Relaxed structures: amorphous SiO2/HfO2 with an oxide layer of 75% Y and 25% Sn

Each slab has the added oxide between SiO2 below and HfO2 above. Learned potentials melted, quenched and relaxed it. DFT then relaxed only its middle, for up to 12 steps.

A slab (Hf24O109Si24Sn2Y6), relaxed in r2SCAN:
165
Lattice="10.5 0 0 0 10.5 0 0 0 29" pbc="T T F"
O 0.125 0.099 5.076
O 0.422 7.996 5.134
O 2.744 9.601 5.283
O 8.546 9.056 5.38
O 8.246 1.367 5.501
Si 1.164 9.407 5.542
O 8.871 6.288 5.643
O 7.656 3.997 5.685
Si 9.131 0.048 5.783
Si 9.46 7.758 5.864
O 4.395 0.877 6.233
O 6.388 6.367 6.22
O 4.925 8.612 6.298
Si 7.702 5.45 6.419
Si 7.792 2.586 6.49
Si 3.871 9.848 6.468
O 3.899 6.18 6.94
O 3.931 3.467 7.044
Si 5.206 7.167 6.981
O 6.352 2.299 7.144
O 1.158 9.436 7.154
Si 4.771 2.083 7.276
O 9.299 10.493 7.412
O 9.624 7.905 7.499
O 8.867 2.793 7.701
Si 3.706 4.853 7.876
O 7.91 5.144 8.025
Si 10.282 9.322 7.96
O 3.472 9.816 8.056
O 5.641 7.363 8.546
O 2.251 5.004 8.575
O 4.45 1.598 8.789
Si 8.786 3.986 8.812
O 4.913 4.876 8.956
O 10.336 4.486 9.101
Si 3.702 0.249 9.332
O 10.306 9.188 9.57
Si 1.125 5.272 9.68
Si 5.244 6.274 9.733
O 2.254 0.743 9.871
O 0.835 6.827 10.076
O 8.182 4.168 10.32
O 8.83 6.925 10.323
O 4.482 9.775 10.329
Si 10.145 7.866 10.53
O 3.945 6.404 10.727
O 6.421 6.056 10.775
Si 7.964 5.701 10.96
O 1.861 4.739 11.075
Sn 1.6 1.592 11.454
O 0.134 2.778 11.478
Si 3.151 5.468 11.8
Si 5.155 9.685 11.806
O 5.843 0.651 11.896
O 10.18 8.471 12.043
O 6.177 8.502 12.111
O 8.642 0.092 12.325
O 8.254 5.614 12.531
O 3.974 4.321 12.619
O 0.891 0.219 12.666
O 3.087 1.874 12.731
O 3.884 9.55 12.828
O 2.643 6.458 12.926
Si 9.972 9.887 12.882
Y 9.944 4.118 12.977
Sn 7.19 1.119 13.191
Si 4.13 2.899 13.434
O 8.252 2.788 13.481
O 5.735 2.688 13.616
Y 6.647 7.188 13.738
O 0.323 6.352 13.945
Si 1.889 6.793 14.31
Si 3.753 9.01 14.354
O 2.228 8.373 14.491
O 9.981 9.972 14.499
O 0.361 3.155 14.688
O 6.051 5.307 14.795
O 4.912 8.004 14.768
Y 1.442 0.797 14.892
O 8.489 7.676 14.88
O 6.561 0.494 14.999
O 3.68 2.777 15.038
Hf 7.291 3.781 14.97
O 8.928 5.071 15.078
Si 9.619 6.538 15.103
O 3.637 10.398 15.262
O 2.445 5.932 15.557
Y 4.266 4.795 16.028
Hf 5.056 1.183 16.073
Si 10.272 3.17 16.218
O 8.664 2.829 16.303
O 10.495 7.067 16.347
O 6.034 3.002 16.414
O 1.131 9.912 16.451
Y 9.522 9.154 16.56
O 0.738 1.931 16.737
O 0.191 4.234 17.418
O 3.291 1.157 17.799
O 5.257 5.389 17.799
Y 1.562 6.238 17.776
O 5.843 0.828 17.904
O 2.927 4.259 17.931
O 8.678 0.853 17.965
O 8.391 7.722 17.985
O 2.996 7.937 17.994
Hf 7.337 2.426 18.085
Hf 2.076 9.745 18.122
O 7.887 4.484 18.239
Hf 1.722 2.628 18.401
O 5.822 8.144 18.536
Hf 6.85 6.426 18.569
O 0.426 8.684 18.579
O 1.096 0.682 19.171
O 5.637 2.877 19.374
O 0.166 6.096 19.427
Hf 4.488 1.171 19.487
Hf 9.486 4.5 19.508
Hf 4.379 4.56 19.534
Hf 4.272 7.781 19.592
Hf 9.499 7.853 19.628
Hf 9.674 0.952 19.664
O 0.268 2.935 19.709
O 3.521 9.767 19.901
O 8.3 2.555 19.988
O 3.145 2.659 20.031
O 3.026 6.112 20.006
O 5.597 6.112 20.129
O 8.246 6.205 20.142
O 8.7 9.696 20.16
O 4.299 0.934 21.727
O 9.551 0.936 21.739
O 4.299 4.441 21.732
O 9.55 4.438 21.74
O 4.298 7.934 21.729
O 9.551 7.933 21.739
O 1.772 0.934 21.925
O 7.024 0.936 21.929
O 1.769 4.438 21.92
O 7.024 4.436 21.929
O 1.769 7.932 21.925
O 7.023 7.936 21.932
Hf 2.888 2.687 22.207
Hf 8.141 2.685 22.22
Hf 2.889 6.186 22.212
Hf 8.141 6.188 22.223
Hf 2.887 9.684 22.209
Hf 8.139 9.686 22.221
Hf 0.306 0.934 23.32
Hf 5.549 0.934 23.314
Hf 0.307 4.435 23.321
Hf 5.553 4.436 23.317
Hf 0.304 7.933 23.323
Hf 5.548 7.935 23.318
O 1.454 2.688 23.736
O 4.256 2.687 23.681
O 6.697 2.685 23.741
O 9.511 2.686 23.694
O 1.453 6.181 23.743
O 4.255 6.194 23.69
O 6.697 6.184 23.745
O 9.508 6.191 23.7
O 1.454 9.682 23.742
O 4.256 9.687 23.682
O 6.698 9.686 23.745
O 9.512 9.687 23.693

A slab (Hf24O109Si24Sn2Y6), relaxed in r2SCAN:
165
Lattice="10.5 0 0 0 10.5 0 0 0 29" pbc="T T F"
O 7.008 1.477 5.139
O 7.602 4.289 5.172
O 7.91 9.407 5.224
O 3.692 1.853 5.339
O 3.615 4.779 5.44
O 8.846 6.849 5.397
O 2.352 7.379 5.515
O 5.194 10.15 5.543
O 0.074 8.82 5.748
O 2.514 9.981 5.841
Si 6.789 10.482 5.783
Si 7.038 2.917 5.909
Si 7.943 5.652 6.044
Si 9.007 8.393 5.95
Si 3.836 0.393 6.093
Si 3.943 3.288 6.094
Si 1.629 8.667 6.236
Si 2.973 6.073 6.262
O 5.534 3.272 6.45
O 6.534 6.389 6.357
O 1.665 5.462 7.013
O 8.116 2.613 7.075
O 2.869 3.189 7.323
O 4.109 6.675 7.268
O 8.678 5.124 7.408
O 6.96 10.434 7.404
O 8.649 8.45 7.548
O 0.127 3.354 7.627
O 3.984 0.674 7.699
Si 5.672 6.67 7.688
Si 1.584 4.051 7.791
Si 9.042 3.619 7.923
O 1.655 8.47 7.862
Si 7.398 9.168 8.324
O 6.181 8.06 8.384
O 5.913 5.393 8.656
Si 3.663 0.282 9.235
Si 1.387 9.091 9.339
O 2.064 0.069 9.376
O 1.834 4.215 9.357
O 8.673 3.599 9.501
O 4.32 9.383 9.788
O 7.798 9.49 9.838
O 9.207 1.171 9.912
O 10.382 9.262 9.863
Si 5.816 5.82 10.239
O 4.219 1.367 10.286
O 6.701 1.987 10.253
O 4.544 6.827 10.354
O 2.152 8.102 10.403
Si 9.162 10.151 10.429
Si 8.262 2.384 10.497
Si 3.76 8.173 10.708
Si 1.487 3.864 10.877
O 5.432 4.47 10.984
O 7.098 6.474 10.994
Si 5.542 1.436 11.227
O 0.96 2.435 11.331
O 0.39 4.992 11.287
O 2.884 4.117 11.669
O 5.986 0.092 11.99
O 8.413 2.596 12.085
Si 4.387 4.005 12.099
O 9.079 10.226 12.055
O 3.839 8.332 12.348
O 5.063 2.512 12.414
Si 7.703 6.675 12.506
O 9.308 6.697 12.45
Si 0.019 5.634 12.715
Y 10.333 2.244 13.095
O 7.1 8.128 13.143
Sn 7.475 10.111 13.215
O 1.417 6.234 13.301
O 4.597 4.783 13.492
Sn 2.282 7.99 13.495
O 7.084 5.66 13.592
O 0.428 8.668 13.597
O 10.019 4.477 13.732
O 0.771 0.617 14.375
Y 6.261 3.367 14.351
O 6.808 1.024 14.496
O 1.803 3.183 14.596
Y 5.632 7.096 14.639
Si 0.011 9.743 14.717
O 8.875 9.993 14.853
O 3.394 6.855 14.979
O 2.777 9.268 15.081
O 9.187 2.335 15.312
O 4.413 2.67 15.3
Y 3.317 4.553 15.295
Y 2.685 1.247 15.498
Y 0.146 3.878 15.757
O 5.649 5.276 15.871
O 5.954 8.74 16.074
Hf 7.884 1.181 16.171
O 0.463 9.09 16.218
Hf 2.308 7.798 16.445
O 1.284 5.938 16.534
O 6.992 2.985 16.63
O 1.171 2.038 16.857
Hf 5.939 4.401 17.532
O 3.72 0.209 17.64
O 9.2 0.402 17.742
O 3.958 4.136 17.741
O 3.882 7.713 17.721
Hf 5.336 9.414 17.752
O 6.638 0.568 17.923
O 9.256 7.414 17.944
O 10.144 4.009 17.955
Hf 10.342 9.2 18.159
Hf 0.151 5.876 18.415
Hf 0.126 2.054 18.51
O 1.371 7.849 18.467
O 6.847 5.781 18.615
O 1.066 0.081 18.969
O 6.698 8.854 19.219
Hf 7.91 0.267 19.5
Hf 2.951 0.597 19.466
Hf 3.129 3.936 19.549
O 1.8 5.535 19.457
Hf 7.905 7.182 19.474
O 1.729 2.466 19.559
Hf 3.071 7.28 19.557
O 9.1 1.862 19.905
O 3.842 9.22 19.944
O 9.205 9.21 19.915
O 4.197 2.176 19.982
O 4.228 5.704 20.024
O 9.434 5.909 20.023
O 2.833 0.427 21.65
O 8.083 0.41 21.649
O 2.834 3.921 21.643
O 8.083 3.911 21.644
O 2.833 7.429 21.646
O 8.083 7.414 21.647
O 0.113 0.42 21.845
O 5.363 0.418 21.842
O 0.113 3.918 21.845
O 5.362 3.918 21.839
O 0.111 7.423 21.846
O 5.362 7.421 21.841
Hf 4.247 2.169 22.128
Hf 9.498 2.168 22.131
Hf 4.251 5.67 22.125
Hf 9.501 5.667 22.13
Hf 4.246 9.171 22.132
Hf 9.496 9.17 22.134
Hf 1.583 0.423 23.236
Hf 6.832 0.413 23.233
Hf 1.588 3.921 23.231
Hf 6.835 3.913 23.229
Hf 1.585 7.424 23.233
Hf 6.834 7.414 23.232
O 2.881 2.176 23.605
O 8.128 2.162 23.602
O 2.884 5.673 23.597
O 8.132 5.658 23.602
O 2.879 9.175 23.607
O 8.127 9.159 23.608
O 0.438 2.173 23.661
O 5.686 2.167 23.656
O 0.443 5.672 23.656
O 5.69 5.667 23.653
O 0.436 9.175 23.662
O 5.685 9.166 23.66

A slab (Hf24O109Si24Sn2Y6), relaxed in r2SCAN:
165
Lattice="10.5 0 0 0 10.5 0 0 0 29" pbc="T T F"
O 9.705 2.914 5.144
O 0.666 5.363 5.062
O 2.442 7.147 5.431
O 4.953 0.424 5.502
O 10.183 0.298 5.571
O 7.594 1.298 5.582
O 0.193 8.203 5.668
O 2.316 9.972 5.669
Si 9.18 1.547 5.92
Si 10.303 4.247 5.877
O 4.221 5.457 5.91
Si 0.956 6.766 5.885
O 5.508 2.968 6.038
O 4.506 8.368 6.13
Si 0.749 9.684 6.134
Si 6.073 1.426 6.184
O 6.653 5.391 6.175
Si 3.874 9.891 6.205
O 9.153 5.271 6.336
Si 3.725 6.947 6.367
Si 5.353 4.503 6.555
O 0.578 3.699 7.199
Si 7.882 5.614 7.181
O 9.308 1.839 7.519
O 0.909 6.389 7.484
O 6.154 0.969 7.75
O 7.91 7.113 7.831
O 0.769 9.697 7.767
O 3.804 10.355 7.769
O 3.369 6.848 7.964
O 5.13 4.514 8.176
Si 10.492 2.656 8.294
O 7.689 4.542 8.402
Si 4.909 0.551 8.719
O 1.204 1.643 8.672
Si 2.011 6.292 8.67
Si 0.969 0.081 9.114
O 2.28 4.842 9.338
Si 6.288 4.818 9.277
O 4.378 1.84 9.541
Si 8.057 6.987 9.532
O 9.808 3.346 9.557
O 5.412 9.92 9.755
O 6.581 6.312 9.874
O 1.614 7.276 9.89
O 10.153 10.363 10
O 8.33 8.474 10.067
O 2.216 10.246 10.11
O 9.151 5.894 10.22
O 5.829 3.892 10.507
Si 9.613 4.39 10.77
O 4.067 7.854 10.78
Si 8.889 9.816 10.848
Si 4.745 2.72 10.855
Si 2.211 4.623 10.941
O 7.882 0.587 10.968
Si 4.99 9.15 11.086
Si 2.559 7.442 11.203
O 3.232 3.372 11.309
O 0.66 4.444 11.362
Si 2.368 10.154 11.733
O 2.718 5.925 11.808
O 8.585 3.756 11.889
O 6.289 8.774 11.933
O 5.499 1.863 11.982
O 4.017 10.089 12.049
O 1.928 8.611 12.124
O 9.394 9.317 12.318
Sn 7.534 1.947 12.396
O 1.851 0.816 12.648
O 6.882 6.508 13.264
Si 6.488 8.049 13.393
Y 2.392 2.735 13.576
O 8.604 0.907 13.71
O 4.263 3.992 13.83
Si 8.913 9.828 13.8
O 6.915 2.973 13.995
O 0.611 3.81 13.991
O 5.037 8.152 14.144
Y 7.886 4.912 14.227
O 7.573 8.965 14.168
O 1.481 7.029 14.359
Y 4.263 10.258 14.537
Y 4.367 6.041 14.7
O 9.965 9.581 15.017
O 3.58 1.803 15.065
Hf 5.27 2.932 15.221
Hf 0.823 5.263 15.194
O 5.938 0.799 15.484
O 6.076 4.911 15.517
O 9.418 5.679 15.534
O 2.458 9.842 15.542
Sn 1.036 8.496 15.598
O 2.743 5.056 15.673
O 4.314 6.691 17.112
O 0.95 6.853 17.084
O 4.41 9.4 17.235
O 1.043 1.504 17.263
O 4.329 3.986 17.333
O 0.792 4.353 17.272
O 7.825 9.418 17.305
Hf 6.159 0.064 17.376
O 8.079 4.18 17.407
O 0.849 9.391 17.441
O 7.906 6.787 17.461
Y 9.568 0.316 17.565
Hf 2.724 5.513 17.648
Hf 2.672 0.307 17.686
Y 6.175 5.456 17.678
Hf 9.533 5.621 17.684
O 4.559 1.328 17.852
O 7.45 1.502 17.877
Hf 0.888 2.886 18.815
Hf 4.408 8.146 18.858
Hf 7.858 8.187 18.918
Hf 4.246 2.908 18.999
Hf 8.055 3.001 18.993
Hf 0.883 8.097 18.994
O 9.72 1.829 19.109
O 2.648 7.01 19.092
O 2.546 1.756 19.214
O 9.716 7.01 19.168
O 6.054 7.061 19.2
O 2.639 4.292 19.335
O 2.659 9.569 19.322
O 6.102 9.609 19.339
O 6.133 3.918 19.381
O 9.695 4.349 19.399
O 9.611 9.524 19.385
O 0.894 8.389 21.048
O 0.886 3.138 21.067
O 4.389 3.135 21.062
O 7.887 3.139 21.061
O 4.389 8.387 21.059
O 7.888 8.389 21.052
O 0.892 0.418 21.245
O 7.891 5.667 21.25
O 4.393 0.414 21.258
O 7.89 0.417 21.252
O 0.894 5.663 21.251
O 4.391 5.663 21.252
Hf 2.642 4.548 21.545
Hf 6.141 4.549 21.541
Hf 9.64 4.551 21.546
Hf 2.641 9.8 21.537
Hf 6.142 9.801 21.542
Hf 9.641 9.804 21.531
Hf 0.89 1.883 22.646
Hf 4.392 1.886 22.647
Hf 7.891 1.888 22.645
Hf 0.894 7.14 22.635
Hf 4.393 7.134 22.642
Hf 7.892 7.139 22.637
O 2.641 3.18 23.021
O 6.139 3.18 23.016
O 9.634 3.184 23.023
O 2.636 8.432 23.012
O 6.144 8.429 23.015
O 9.642 8.435 23.002
O 2.637 0.738 23.066
O 6.144 0.738 23.073
O 9.643 0.74 23.063
O 2.644 5.99 23.067
O 6.142 5.988 23.065
O 9.643 5.994 23.065

A slab (Hf24O109Si24Sn2Y6), relaxed in r2SCAN:
165
Lattice="10.5 0 0 0 10.5 0 0 0 30" pbc="T T F"
O 9.567 7.525 5.444
O 6.724 8.22 5.423
O 1.742 6.793 5.9
O 4.538 7.1 5.944
Si 8.147 7.855 6.212
Si 0.199 6.823 6.422
Si 5.357 8.448 6.361
O 7.968 3.675 6.593
O 10.166 5.298 6.672
Si 3.17 6.574 6.672
O 4.016 9.436 6.703
O 6.979 1.038 6.885
O 5.403 3.307 6.873
O 3.407 5.007 6.924
O 8.493 9.266 6.994
O 7.877 6.436 7.057
Si 6.842 2.643 7.221
Si 8.683 5.002 7.278
O 6.141 8.973 7.718
Si 7.304 10.127 7.706
Si 4.506 4.257 7.839
O 0.11 7.643 7.824
O 3.148 7.397 8.077
Si 3.329 9.028 8.151
O 1.824 9.548 8.401
O 6.963 2.756 8.831
O 5.345 5.358 8.753
O 3.683 3.305 8.85
O 8.854 4.557 8.851
Si 0.592 8.653 8.988
O 7.638 0.006 9.232
O 9.391 1.949 9.478
O 4.172 9.455 9.467
O 10.077 9.801 9.471
Si 8.367 3.218 9.594
Si 9.024 0.408 9.995
O 2.073 5.086 10.007
O 0.921 7.591 10.183
Si 3.125 3.873 10.282
Si 5.221 5.708 10.293
O 4.145 6.878 10.585
O 6.676 6.173 10.738
Si 1.131 6.128 10.864
Si 4.646 9.521 11.02
O 4.508 4.415 11.054
O 8.293 3.684 11.187
O 10.285 5.317 11.207
O 2.444 2.818 11.293
O 4.792 0.612 11.404
O 6.056 8.845 11.479
O 8.858 0.524 11.582
Si 3.504 7.228 12.047
O 3.458 8.849 11.969
Si 8.897 5.029 12.154
O 2.044 6.533 12.202
O 8.895 6.781 12.442
Sn 6.55 7.178 12.439
Si 5.136 1.161 12.881
Y 8.659 2.107 12.948
Si 2.487 2.735 12.918
O 7.242 5.189 13.012
O 6.48 2.04 13.1
O 4.648 6.682 13.119
O 1.418 1.566 13.309
O 4.037 2.315 13.325
O 9.605 4.115 13.35
O 2.254 4.067 13.754
O 4.989 10.398 13.894
Y 5.619 4.169 14.041
Si 8.945 7.348 13.957
O 7.464 8.101 14.068
O 9.98 8.552 14.235
O 9.767 0.96 14.634
Si 0.914 0.952 14.736
Y 0.574 4.785 14.928
O 1.654 10.037 15.02
O 9.196 6.273 15.123
O 1.714 6.66 15.422
Y 8.355 9.884 15.373
O 7.302 3.607 15.527
O 5.581 5.691 15.678
Sn 0.886 8.385 15.732
O 6.709 0.811 15.759
Hf 5.097 9.924 15.766
O 1.415 1.936 15.928
O 4.595 2.967 16.247
O 3.823 8.47 16.452
Y 7.597 5.599 16.568
Y 3.736 6.211 16.602
O 6.637 8.942 16.691
Hf 6.391 2.461 16.843
O 2.296 4.298 16.829
O 9.87 9.329 16.796
O 3.947 0.479 17.022
O 10.156 4.494 16.989
Hf 2.934 2.329 17.174
O 1.456 8.376 17.74
Si 0.979 4.393 17.878
O 6.795 4.121 18.163
Hf 3.2 9.346 18.18
O 8.089 7.197 18.318
O 6.544 1.25 18.543
O 4.731 6.811 18.471
O 1.701 0.301 18.593
O 1.387 5.75 18.62
Hf 6.929 9.012 18.668
Hf 0.01 9.583 18.719
O 1.207 3.025 18.765
O 8.573 10.186 18.85
O 3.629 2.261 19.142
O 4.995 9.521 19.199
O 8.715 3.133 19.605
Si 7.253 3.866 19.701
O 10.291 8.116 20.036
O 2.835 8.301 19.997
Hf 5.135 1.201 20.119
Hf 8.327 1.285 20.172
Hf 1.766 1.6 20.154
Hf 8.581 6.816 20.231
Hf 1.472 6.749 20.269
Hf 4.655 7.369 20.292
O 6.758 7.888 20.391
O 10.367 0.618 20.462
O 7.201 5.257 20.543
O 6.42 2.767 20.554
O 6.795 0.113 20.798
O 3.281 0.431 20.791
O 10.216 5.64 20.754
O 3.285 5.836 20.763
O 1.522 1.485 22.363
O 5.034 1.486 22.36
O 8.527 1.492 22.361
O 1.53 6.735 22.356
O 5.026 6.737 22.358
O 8.526 6.74 22.355
O 5.027 4.207 22.548
O 1.528 4.205 22.552
O 8.527 4.212 22.556
O 1.525 9.457 22.553
O 5.026 9.459 22.557
O 8.526 9.463 22.552
Hf 3.276 0.072 22.843
Hf 6.776 0.078 22.845
Hf 10.276 0.077 22.845
Hf 3.277 5.323 22.839
Hf 6.776 5.326 22.838
Hf 10.278 5.324 22.838
Hf 1.526 2.738 23.946
Hf 5.028 2.74 23.943
Hf 8.527 2.739 23.947
Hf 1.525 7.985 23.942
Hf 5.025 7.987 23.944
Hf 8.525 7.99 23.94
O 3.279 1.443 24.313
O 6.78 1.445 24.321
O 10.274 1.444 24.321
O 3.277 6.691 24.314
O 6.775 6.694 24.313
O 10.278 6.693 24.31
O 3.277 3.885 24.369
O 6.774 3.888 24.367
O 10.278 3.887 24.37
O 3.273 9.133 24.372
O 6.776 9.136 24.37
O 10.274 9.135 24.369

A slab (Hf24O109Si24Sn2Y6), relaxed in r2SCAN:
165
Lattice="10.5 0 0 0 10.5 0 0 0 29" pbc="T T F"
O 8.241 4.316 5.046
O 5.349 4.508 5.178
O 0.232 5.026 5.165
O 10.277 2.437 5.567
O 2.716 5.594 5.579
O 0.695 7.567 5.635
Si 9.689 3.949 5.751
O 0.072 10.287 5.814
Si 6.854 4.629 5.86
O 8.18 1.117 6.008
Si 1.188 6.043 5.983
O 2.595 9.152 5.994
Si 3.985 4.705 6.104
O 5.634 1.477 6.227
O 3.477 3.138 6.342
Si 0.996 9.025 6.302
Si 9.772 1.103 6.366
O 6.851 6.189 6.37
O 5.046 8.304 6.807
Si 7.044 1.832 6.922
Si 4.295 1.884 7.04
O 6.988 3.467 7.012
Si 3.743 9.258 7.143
Si 5.669 6.847 7.31
O 3.729 0.395 7.357
O 9.613 4.097 7.378
O 4.532 5.652 7.354
O 0.929 5.877 7.594
O 0.747 9.041 7.913
O 9.845 1.242 8.017
O 7.288 1.22 8.418
O 4.702 2.615 8.424
Si 10.188 5.199 8.417
O 3.22 8.6 8.537
O 8.946 6.193 8.701
O 6.398 7.083 8.735
Si 8.723 1.448 9.145
Si 1.704 8.961 9.215
Si 7.652 6.537 9.637
O 8.7 2.938 9.776
O 0.348 4.566 9.755
O 1.558 0.006 9.954
Si 4.772 2.569 10.046
O 9.329 0.438 10.294
O 7.19 5.098 10.272
O 1.114 7.968 10.306
O 4.418 4.117 10.432
O 6.316 2.499 10.516
Si 7.488 3.575 10.655
O 8.149 7.586 10.734
O 3.967 1.444 10.834
Si 0.366 0.703 10.866
O 0.534 2.3 11.226
Si 0.699 3.958 11.195
Y 9.937 8.247 11.641
O 2.203 4.174 11.661
Si 3.726 4.658 11.748
O 3.822 6.278 11.834
O 7.923 3.484 12.19
Y 3.41 0.008 12.334
O 10.379 4.855 12.307
O 0.348 10.382 12.255
O 2.707 8.492 12.838
O 4.341 4.084 13.149
Si 3.381 7.1 13.142
O 9.369 7.918 13.71
Si 8.012 3.58 13.755
O 2.407 0.837 13.961
O 4.882 10.055 14.045
O 4.703 7.373 14.146
Y 0.263 1.162 14.212
O 9.431 2.913 14.233
O 2.467 6.14 14.177
Sn 10.481 4.706 14.283
O 8.308 5.108 14.27
O 6.76 2.86 14.433
O 1.493 3.446 14.58
O 9.002 10.472 14.602
Si 5.441 8.73 14.746
Sn 3.308 4.113 14.812
Si 8.714 8.936 14.77
O 7.057 8.455 14.879
O 4.433 2.584 15.609
Y 3.118 0.308 15.835
Si 6.016 3.05 15.839
O 10.263 5.415 16.106
Y 8.092 6.33 16.087
Y 2.894 7.235 16.155
O 9.203 8.347 16.237
O 4.765 8.742 16.26
O 1.08 1.179 16.377
O 6.288 4.6 16.361
O 3.683 5.184 16.45
O 1.649 9.016 16.529
O 6.615 2.124 16.997
O 6.579 6.937 17.797
Hf 0.111 8.498 17.753
O 1.394 6.729 17.863
Hf 0.227 1.742 18.041
O 9.385 3.339 17.983
O 1.492 3.475 17.978
Hf 5.168 5.239 18.011
O 4.05 10.488 18.041
O 9.276 6.669 18.072
O 4.026 7.024 18.129
O 9.767 10.359 18.137
Hf 0.202 5.052 18.241
O 6.695 10.243 18.165
O 4.466 3.283 18.298
Hf 5.467 8.63 18.356
Hf 5.507 1.457 18.493
O 6.893 4.881 19.278
O 1.682 1.447 19.416
O 1.616 8.743 19.399
Hf 2.845 3.382 19.529
Hf 8.239 10.259 19.549
Hf 8.175 3.318 19.613
Hf 7.963 6.776 19.572
Hf 2.639 6.875 19.605
Hf 2.819 10.32 19.664
O 6.95 1.697 19.803
O 1.601 5.131 19.824
O 6.883 8.47 19.84
O 4.115 5.185 19.939
O 9.461 1.595 20.014
O 9.414 5.039 20.037
O 9.389 8.517 19.952
O 4.18 8.663 20.039
O 4.131 1.561 20.116
O 3.02 3.342 21.688
O 8.27 3.336 21.689
O 3.019 6.838 21.688
O 8.269 6.84 21.688
O 3.018 10.336 21.687
O 8.268 10.339 21.689
O 0.3 3.337 21.884
O 5.548 3.337 21.886
O 0.297 6.833 21.885
O 5.548 6.839 21.883
O 0.295 10.336 21.884
O 5.549 10.338 21.885
Hf 4.436 1.587 22.169
Hf 9.684 1.587 22.17
Hf 4.434 5.088 22.171
Hf 9.684 5.085 22.171
Hf 4.434 8.589 22.17
Hf 9.683 8.585 22.17
Hf 1.772 3.337 23.274
Hf 7.022 3.337 23.275
Hf 1.771 6.834 23.274
Hf 7.02 6.838 23.273
Hf 1.77 10.335 23.271
Hf 7.022 10.337 23.275
O 3.068 1.589 23.64
O 8.319 1.59 23.646
O 3.068 5.09 23.646
O 8.316 5.088 23.643
O 3.069 8.587 23.645
O 8.319 8.588 23.646
O 0.627 1.587 23.697
O 5.876 1.587 23.7
O 0.625 5.085 23.701
O 5.875 5.089 23.698
O 0.627 8.585 23.695
O 5.877 8.59 23.697

A slab (Hf24O109Si24Sn2Y6), relaxed in r2SCAN:
165
Lattice="10.5 0 0 0 10.5 0 0 0 29" pbc="T T F"
O 6.974 1.133 5.126
O 4.211 0.313 5.307
O 9.504 0.503 5.316
O 8.792 3.213 5.316
O 1.548 0.157 5.35
Si 8.408 1.641 5.715
O 10.424 8.464 5.844
Si 5.689 0.572 5.977
Si 2.854 0.858 6.022
O 9.564 5.928 5.964
Si 0.152 10.073 6.01
O 3.076 2.492 6.097
O 7.142 5.053 6.243
Si 8.686 4.574 6.261
O 6.045 9.573 6.471
Si 9.586 7.378 6.741
O 8.088 7.968 6.84
O 4.683 4.481 6.86
O 5.433 1.809 7.013
Si 4.251 2.934 7.159
O 8.391 1.663 7.349
Si 5.97 5.375 7.306
O 5.741 6.997 7.386
Si 6.633 8.383 7.384
O 2.651 0.529 7.633
O 0.215 10.229 7.645
O 0.504 2.255 7.688
O 9.149 4.119 7.755
Si 9.465 2.589 8.151
Si 1.196 0.878 8.266
O 10.138 7.206 8.275
O 3.826 2.789 8.699
O 6.43 4.784 8.742
O 6.766 9.087 8.826
O 0.981 0.432 9.848
O 9.491 2.838 9.786
O 1.456 3.359 9.807
O 3.231 5.137 9.755
Si 9.898 7.067 9.845
Si 3.048 3.544 9.886
O 3.938 7.776 10.148
O 10.268 5.531 10.193
O 8.338 7.429 10.183
Si 7.58 8.875 10.2
Si 0.059 3.943 10.411
Si 6.422 4.794 10.45
O 8.795 9.983 10.384
O 0.285 8.288 10.513
O 4.008 10.359 10.453
Si 10.409 9.881 10.676
O 6.025 3.237 10.763
Si 3.783 6.283 10.785
O 5.334 5.874 10.868
Si 4.667 9.009 10.943
O 3.52 2.677 11.246
O 6.313 8.943 11.209
O 7.478 5.192 11.679
Y 2.624 0.512 11.923
Si 5.061 2.783 11.99
O 0.248 3.804 11.977
O 0.346 10.416 12.125
O 3.021 6.178 12.171
O 4.138 8.861 12.509
O 5.391 1.289 12.594
O 4.904 3.881 13.107
Si 7.28 5.923 13.192
O 5.905 6.923 13.399
O 8.547 6.912 13.389
Si 0.582 3.887 13.532
O 7.877 0.697 13.788
Si 5.054 8.308 13.776
Si 6.287 0.719 13.942
O 2.146 3.726 13.936
O 2.322 0.446 14.047
Y 10.005 0.488 14.092
Y 3.72 5.412 14.056
O 10.198 2.695 14.164
O 5.83 9.655 14.243
O 7.171 4.795 14.374
O 0.07 5.194 14.352
O 3.962 7.739 14.837
O 0.072 9.007 14.815
Hf 9.906 7.088 14.868
O 5.722 1.759 15.084
Y 3.036 2.114 15.333
Y 2.341 9.156 15.619
Sn 6.304 3.613 15.781
O 4.366 4.081 15.822
O 1.218 6.965 16.027
Y 9.952 3.681 16.141
O 0.993 1.857 16.239
O 8.68 6.404 16.208
O 3.844 0.31 16.384
O 8.055 2.778 16.372
O 6.307 5.255 17.643
O 1.83 9.786 17.683
O 6.513 0.049 17.85
O 6.089 2.627 17.844
O 9.681 0.121 17.853
Hf 4.713 1.059 17.94
O 3.126 7.587 17.87
Hf 1.11 6.685 17.959
O 6.403 7.789 17.979
Hf 0.994 1.185 18.148
O 2.911 2.167 18.061
O 9.858 2.569 18.109
O 10.064 5.237 18.106
Hf 8.158 6.573 18.131
O 9.82 7.843 18.076
Hf 8.067 1.317 18.161
Sn 4.79 6.574 18.302
O 2.129 5.029 18.413
Hf 6.264 3.899 19.424
Hf 2.704 9.089 19.432
O 4.443 10.212 19.377
Hf 2.937 3.626 19.481
O 4.551 5.015 19.544
Hf 6.395 9.201 19.469
Hf 9.805 9.275 19.481
Hf 9.696 3.883 19.555
O 7.995 5.074 19.572
O 8.081 10.396 19.772
O 8.013 2.567 19.854
O 1.071 2.756 19.926
O 1.18 7.701 19.874
O 8.072 7.844 19.923
O 1.047 10.397 19.88
O 4.689 2.501 19.968
O 4.655 7.787 19.971
O 2.835 3.712 21.6
O 6.347 3.71 21.602
O 9.843 3.712 21.603
O 2.839 8.96 21.595
O 6.347 8.96 21.597
O 9.842 8.961 21.596
O 2.838 1.183 21.794
O 6.343 1.183 21.792
O 9.84 1.184 21.797
O 2.841 6.432 21.795
O 6.339 6.431 21.791
O 9.839 6.431 21.795
Hf 1.089 2.299 22.086
Hf 4.59 2.297 22.079
Hf 8.092 2.301 22.084
Hf 1.089 7.546 22.077
Hf 4.591 7.547 22.08
Hf 8.09 7.548 22.078
Hf 2.839 4.96 23.186
Hf 6.34 4.963 23.186
Hf 9.839 4.961 23.188
Hf 2.839 10.208 23.181
Hf 6.342 10.212 23.182
Hf 9.84 10.208 23.183
O 1.089 0.854 23.612
O 4.591 0.856 23.604
O 8.089 0.858 23.611
O 1.092 3.665 23.562
O 4.587 3.666 23.55
O 8.095 3.666 23.561
O 1.088 6.108 23.609
O 4.591 6.108 23.612
O 8.086 6.109 23.609
O 1.092 8.911 23.552
O 4.591 8.915 23.55
O 8.093 8.915 23.553
